Relaxed crystal structures

Cu5Ge2S7 (C2), relaxed in HSE06:
{"group": "C2", "cell": {"a": 11.754, "b": 5.359, "c": 8.283, "beta": 98.52}, "sites": [["Cu", "2a", 0, 0, 0], ["Cu", "4c", 0.2112, 0.4926, 0.1416], ["Ge", "4c", 0.4267, 0.006, 0.2803], ["Cu", "4c", 0.6436, 0.4834, 0.4313], ["S", "2b", 0, 0.2546, 0.5], ["S", "4c", 0.3573, 0.748, 0.079], ["S", "4c", 0.5691, 0.2407, 0.2152], ["S", "4c", 0.7852, 0.7334, 0.3541]]}

CuSbS3 (R-3), relaxed in HSE06:
{"group": "R-3", "cell": {"a": 6.283, "c": 20.311}, "sites": [["Cu", "6c", 0, 0, 0.068], ["Sb", "6c", 0, 0, 0.3336], ["S", "18f", 0.0009, 0.3566, 0.9266]]}

CuSbS3 (Pnma), relaxed in HSE06:
{"group": "Pnma", "cell": {"a": 20.462, "b": 3.718, "c": 6.39}, "sites": [["Cu", "4c", 0.2102, 0.25, 0.1754], ["Sb", "4c", 0.4473, 0.25, 0.7969], ["S", "4c", 0.1008, 0.25, 0.0831], ["S", "4c", 0.2789, 0.25, 0.8926], ["S", "4c", 0.3652, 0.25, 0.0637]]}

CuPS (Pnma), relaxed in HSE06:
{"group": "Pnma", "cell": {"a": 11.143, "b": 3.536, "c": 5.358}, "sites": [["Cu", "4c", 0.1592, 0.25, 0.0906], ["P", "4c", 0.0071, 0.25, 0.3638], ["S", "4c", 0.338, 0.25, 0.3065]]}
